Relaxed crystal structures

ZrCl2 (R3m), relaxed in rev-vdW-DF2:
{"group": "R3m", "cell": {"a": 3.384, "c": 19.357}, "sites": [["Zr", "3a", 0, 0, 0], ["Cl", "3a", 0, 0, 0.2447], ["Cl", "3a", 0, 0, 0.422]]}

ZrBr2 (R3m), relaxed in rev-vdW-DF2:
{"group": "R3m", "cell": {"a": 3.53, "c": 20.624}, "sites": [["Zr", "3a", 0, 0, 0], ["Br", "3a", 0, 0, 0.2443], ["Br", "3a", 0, 0, 0.4224]]}

ZrBr2 (P63/mmc), relaxed in rev-vdW-DF2:
{"group": "P6_3/mmc", "cell": {"a": 3.529, "c": 13.78}, "sites": [["Zr", "2c", "1/3", "2/3", 0.25], ["Br", "4f", "1/3", "2/3", 0.6167]]}

ZrIBr (Pmn21), relaxed in rev-vdW-DF2:
{"group": "Pmn2_1", "cell": {"a": 3.611, "b": 6.683, "c": 14.214}, "sites": [["Zr", "2a", 0, 0.6511, 0.5], ["Zr", "2a", 0, -0.028, 0.0072], ["Br", "2a", 0, 0.9184, 0.6461], ["I", "2a", 0, 0.5831, 0.1238], ["Br", "2a", 0, 0.24, 0.861], ["I", "2a", 0, 0.2628, 0.3836]]}

Zr2TiBr6 (Cm), relaxed in rev-vdW-DF2:
{"group": "Cm", "cell": {"a": 6.074, "b": 10.519, "c": 7.081, "beta": 106.6}, "sites": [["Ti", "2a", 0, 0, 0], ["Zr", "4b", 0.0004, 0.3333, 0], ["Br", "2a", 0.4123, 0, 0.263], ["Br", "4b", 0.4255, 0.3376, 0.2631], ["Br", "2a", 0.2375, 0, 0.7375], ["Br", "4b", 0.2501, 0.3376, 0.7368]]}

Zr3I2Br4 (Cm), relaxed in vdW-DF-cx:
{"group": "Cm", "cell": {"a": 6.213, "b": 10.778, "c": 7.524, "beta": 108.26}, "sites": [["Zr", "2a", 0, 0, 0], ["Zr", "4b", 0.0064, 0.3313, -0.0009], ["I", "2a", 0.4453, 0, 0.2809], ["Br", "4b", 0.4328, 0.3327, 0.251], ["I", "2a", 0.2297, 0, 0.718], ["Br", "4b", 0.2428, 0.333, 0.7479]]}

Zr3I2Br4 (Cm), relaxed in rev-vdW-DF2:
{"group": "Cm", "cell": {"a": 6.254, "b": 10.85, "c": 7.547, "beta": 108.46}, "sites": [["Zr", "2a", 0, 0, 0], ["Zr", "4b", 0.0072, 0.3313, -0.0007], ["I", "2a", 0.4467, 0, 0.2812], ["Br", "4b", 0.4343, 0.3326, 0.2516], ["I", "2a", 0.2294, 0, 0.718], ["Br", "4b", 0.2427, 0.3328, 0.7476]]}

Zr3I4Br2 (Cm), relaxed in vdW-DF-cx:
{"group": "Cm", "cell": {"a": 6.364, "b": 11.036, "c": 7.603, "beta": 107.22}, "sites": [["Zr", "2a", 0, 0, 0], ["Zr", "4b", -0.0094, 0.3362, 0.0003], ["Br", "2a", 0.4136, 0, 0.2449], ["I", "4b", 0.4232, 0.3339, 0.2713], ["Br", "2a", 0.2412, 0, 0.7556], ["I", "4b", 0.231, 0.334, 0.7292]]}

HfZr2I2Br4 (Cm), relaxed in rev-vdW-DF2:
{"group": "Cm", "cell": {"a": 6.225, "b": 10.778, "c": 7.564, "beta": 108.25}, "sites": [["Hf", "2a", 0, 0, 0], ["Zr", "4b", 0.0062, 0.3316, -0.0007], ["I", "2a", 0.4427, 0, 0.2812], ["Br", "4b", 0.4342, 0.3344, 0.2506], ["I", "2a", 0.2265, 0, 0.7182], ["Br", "4b", 0.2441, 0.3346, 0.7485]]}
